Relaxed structures: Fm-3m NaBr(100) on P-4m2 InGaP2(100) [zincblende (110)]

4 cells of NaBr(100) on 3 of InGaP2(100), with [001] along [001]; the film is strained by +1.5% and −3.1% in the plane and +0.6% along its normal. The learned potential PET-MAD placed the film on the substrate, for up to three pairs of terminations. DFT then relaxed up to 6 Å on each side of the interface, with the rest of the substrate held and the rest of the film rigid, and the same atoms of each slab alone.

The interface (28 Br, 18 Ga, 18 In, 28 Na and 36 P atoms), relaxed in r2SCAN+rVV10:
128
Lattice="0 5.7092 0 -11.954 0 0 0 0 57.6" pbc="T T F"
P -7.974 1.449 7.132
P -3.989 1.449 7.132
P -0.005 1.449 7.132
Ga -9.965 2.497 7.826
Ga -5.981 2.497 7.826
Ga -1.996 2.497 7.826
In -11.952 0.016 9.269
In -7.968 0.016 9.269
In -3.983 0.016 9.269
P -9.962 4.179 9.444
P -5.977 4.179 9.444
P -1.992 4.179 9.444
P -11.952 1.523 11.353
P -7.968 1.523 11.353
P -3.983 1.523 11.353
Ga -9.959 2.837 11.417
Ga -5.975 2.837 11.417
Ga -1.99 2.837 11.417
In -7.969 0 13.376
In -3.985 0 13.376
In 0 0 13.376
P -9.962 4.161 13.376
P -5.977 4.161 13.376
P -1.992 4.161 13.376
P -7.969 1.548 15.368
P -3.985 1.548 15.368
P 0 1.548 15.368
Ga -9.962 2.855 15.368
Ga -5.977 2.855 15.368
Ga -1.992 2.855 15.368
In -7.969 0 17.36
In -3.985 0 17.36
In 0 0 17.36
P -9.962 4.161 17.36
P -5.977 4.161 17.36
P -1.992 4.161 17.36
P -7.969 1.548 19.353
P -3.985 1.548 19.353
P 0 1.548 19.353
Ga -9.962 2.855 19.353
Ga -5.977 2.855 19.353
Ga -1.992 2.855 19.353
In -7.969 0 21.345
In -3.985 0 21.345
In 0 0 21.345
P -9.962 4.161 21.345
P -5.977 4.161 21.345
P -1.992 4.161 21.345
P -7.969 1.548 23.337
P -3.985 1.548 23.337
P 0 1.548 23.337
Ga -9.962 2.855 23.337
Ga -5.977 2.855 23.337
Ga -1.992 2.855 23.337
In -0.002 0.002 25.332
P -5.978 4.137 25.346
P -9.962 4.154 25.319
P -1.996 4.154 25.319
In -7.967 5.707 25.324
In -3.99 5.707 25.325
P -0.003 1.57 27.339
Ga -9.986 2.899 27.348
Ga -1.974 2.898 27.348
P -7.992 1.556 27.354
P -3.969 1.556 27.354
Ga -5.981 2.835 27.366
In -7.985 5.334 28.936
In -3.978 5.333 28.934
In -0.005 5.483 29.073
P -9.997 3.982 29.437
P -5.981 3.971 29.447
P -1.966 3.982 29.437
Br -0.015 0.901 31.863
Na -0.01 3.75 32.335
Br -5.998 0.927 32.484
Na -5.993 3.772 32.495
Na -8.967 0.995 32.685
Na -3.026 0.997 32.686
Br -8.963 3.841 32.821
Br -3.026 3.843 32.815
Na -6.001 0.945 35.5
Br -0.024 3.794 35.492
Na -0.024 0.938 35.641
Br -9.031 0.962 35.625
Br -2.973 0.963 35.625
Na -8.972 3.816 35.639
Br -6 3.8 35.612
Na -3.03 3.817 35.636
Na -8.991 0.952 38.562
Br -6.003 0.952 38.562
Na -3.014 0.952 38.562
Br -0.026 0.952 38.562
Br -8.991 3.807 38.562
Na -6.003 3.807 38.562
Br -3.014 3.807 38.562
Na -0.026 3.807 38.562
Br -8.991 0.952 41.524
Na -6.003 0.952 41.524
Br -3.014 0.952 41.524
Na -0.026 0.952 41.524
Na -8.991 3.807 41.524
Br -6.003 3.807 41.524
Na -3.014 3.807 41.524
Br -0.026 3.807 41.524
Na -8.991 0.952 44.486
Br -6.003 0.952 44.486
Na -3.014 0.952 44.486
Br -0.026 0.952 44.486
Br -8.991 3.807 44.486
Na -6.003 3.807 44.486
Br -3.014 3.807 44.486
Na -0.026 3.807 44.486
Br -8.989 0.954 47.43
Br -3.012 0.954 47.43
Br -6 3.809 47.43
Br -0.023 3.809 47.43
Na -5.99 0.958 47.467
Na -0.013 0.958 47.467
Na -8.979 3.812 47.467
Na -3.002 3.812 47.467
Na -8.985 0.954 50.337
Na -3.008 0.954 50.337
Na -5.996 3.808 50.337
Na -0.019 3.808 50.337
Br -5.997 0.952 50.474
Br -0.02 0.952 50.474
Br -8.986 3.807 50.474
Br -3.009 3.807 50.474

The strained slab of Fm-3m NaBr(100) alone (28 Br and 28 Na atoms), relaxed in r2SCAN+rVV10:
56
Lattice="0 5.7092 0 -11.954 0 0 0 0 32" pbc="T T F"
Br -6 0.955 7.059
Br -0.023 0.955 7.064
Br -8.988 3.809 7.054
Br -3.01 3.81 7.056
Na -8.99 0.957 7.196
Na -3.008 0.957 7.196
Na -5.997 3.81 7.203
Na -0.02 3.81 7.202
Na -6.003 0.955 10.047
Na -8.989 3.809 10.047
Na -3.016 3.81 10.044
Br -8.992 0.954 10.094
Br -3.017 0.954 10.094
Na -0.026 0.955 10.055
Br -6.004 3.809 10.094
Br -0.027 3.809 10.095
Na -8.998 0.954 13.033
Br -6.01 0.954 13.033
Na -3.021 0.954 13.033
Br -0.033 0.954 13.033
Br -8.998 3.809 13.033
Na -6.01 3.809 13.033
Br -3.021 3.809 13.033
Na -0.033 3.809 13.033
Br -8.998 0.954 15.995
Na -6.01 0.954 15.995
Br -3.021 0.954 15.995
Na -0.033 0.954 15.995
Na -8.998 3.809 15.995
Br -6.01 3.809 15.995
Na -3.021 3.809 15.995
Br -0.033 3.809 15.995
Na -8.998 0.954 18.957
Br -6.01 0.954 18.957
Na -3.021 0.954 18.957
Br -0.033 0.954 18.957
Br -8.998 3.809 18.957
Na -6.01 3.809 18.957
Br -3.021 3.809 18.957
Na -0.033 3.809 18.957
Br -8.996 0.956 21.902
Na -5.997 0.959 21.938
Br -3.019 0.956 21.902
Na -0.02 0.959 21.938
Na -8.986 3.814 21.938
Br -6.008 3.81 21.902
Na -3.009 3.814 21.938
Br -0.031 3.81 21.902
Na -8.992 0.956 24.809
Na -3.015 0.956 24.809
Na -6.004 3.81 24.809
Na -0.027 3.81 24.809
Br -6.004 0.954 24.946
Br -0.027 0.954 24.946
Br -8.993 3.809 24.946
Br -3.016 3.809 24.946

The interface (28 Br, 18 Ga, 18 In, 28 Na and 36 P atoms), relaxed in r2SCAN+rVV10:
128
Lattice="0 5.7092 0 -11.954 0 0 0 0 57.6" pbc="T T F"
P -9.967 3.951 7.136
P -5.983 3.951 7.136
P -1.998 3.951 7.136
In -7.976 5.305 7.702
In -3.991 5.305 7.702
In -0.006 5.305 7.702
Ga -9.96 2.845 9.246
Ga -5.975 2.845 9.246
Ga -1.99 2.845 9.246
P -7.969 1.534 9.275
P -3.984 1.534 9.275
P 0.001 1.534 9.275
P -9.962 4.134 11.275
P -5.978 4.134 11.275
P -1.993 4.134 11.275
In -7.968 5.697 11.307
In -3.984 5.697 11.307
In 0.001 5.697 11.307
P -7.969 1.548 13.276
P -3.985 1.548 13.276
P 0 1.548 13.276
Ga -9.962 2.855 13.276
Ga -5.977 2.855 13.276
Ga -1.992 2.855 13.276
In -7.969 0 15.268
In -3.985 0 15.268
In 0 0 15.268
P -9.962 4.161 15.268
P -5.977 4.161 15.268
P -1.992 4.161 15.268
P -7.969 1.548 17.261
P -3.985 1.548 17.261
P 0 1.548 17.261
Ga -9.962 2.855 17.261
Ga -5.977 2.855 17.261
Ga -1.992 2.855 17.261
In -7.969 0 19.253
In -3.985 0 19.253
In 0 0 19.253
P -9.962 4.161 19.253
P -5.977 4.161 19.253
P -1.992 4.161 19.253
P -7.969 1.548 21.245
P -3.985 1.548 21.245
P 0 1.548 21.245
Ga -9.962 2.855 21.245
Ga -5.977 2.855 21.245
Ga -1.992 2.855 21.245
In -7.969 0 23.238
In -3.985 0 23.238
In 0 0 23.238
P -9.962 4.161 23.238
P -5.977 4.161 23.238
P -1.992 4.161 23.238
P -11.952 1.539 25.25
Ga -5.972 2.837 25.195
Ga -1.994 2.84 25.195
Ga -9.959 2.854 25.213
P -7.968 1.534 25.257
P -3.984 1.517 25.277
P -9.962 4.206 27.183
P -5.988 4.177 27.173
P -1.974 4.189 27.167
In -7.976 0.038 27.328
In -11.941 0.054 27.325
In -3.983 5.705 27.347
Ga -5.985 2.486 28.778
Ga -1.976 2.497 28.768
Ga -9.957 2.648 28.93
P -7.974 1.45 29.445
P -11.945 1.459 29.447
P -3.976 1.46 29.463
Br -9.831 3.947 31.464
Na -9.696 1.085 32.217
Na -3.708 1.089 32.502
Br -3.697 3.953 32.53
Na -6.634 3.966 32.635
Na -0.747 3.963 32.602
Br -6.709 1.105 32.783
Br -0.727 1.102 32.85
Br -9.676 1.097 35.477
Na -3.693 3.957 35.505
Na -6.681 1.103 35.617
Br -3.716 1.103 35.617
Na -0.732 1.103 35.647
Br -6.748 3.958 35.594
Br -0.668 3.958 35.616
Na -9.691 3.951 35.673
Na -9.681 1.102 38.558
Br -6.693 1.102 38.558
Na -3.704 1.102 38.558
Br -0.716 1.102 38.558
Br -9.681 3.957 38.558
Na -6.693 3.957 38.558
Br -3.704 3.957 38.558
Na -0.716 3.957 38.558
Br -9.681 1.102 41.52
Na -6.693 1.102 41.52
Br -3.704 1.102 41.52
Na -0.716 1.102 41.52
Na -9.681 3.957 41.52
Br -6.693 3.957 41.52
Na -3.704 3.957 41.52
Br -0.716 3.957 41.52
Na -9.681 1.102 44.482
Br -6.693 1.102 44.482
Na -3.704 1.102 44.482
Br -0.716 1.102 44.482
Br -9.681 3.957 44.482
Na -6.693 3.957 44.482
Br -3.704 3.957 44.482
Na -0.716 3.957 44.482
Br -9.679 1.104 47.427
Br -3.702 1.104 47.427
Br -6.69 3.959 47.427
Br -0.713 3.959 47.427
Na -6.68 1.107 47.463
Na -0.703 1.107 47.463
Na -9.668 3.962 47.463
Na -3.691 3.962 47.463
Na -9.675 1.104 50.334
Na -3.698 1.104 50.334
Na -6.686 3.958 50.334
Na -0.709 3.958 50.334
Br -6.687 1.102 50.471
Br -0.71 1.102 50.471
Br -9.675 3.957 50.471
Br -3.698 3.957 50.471
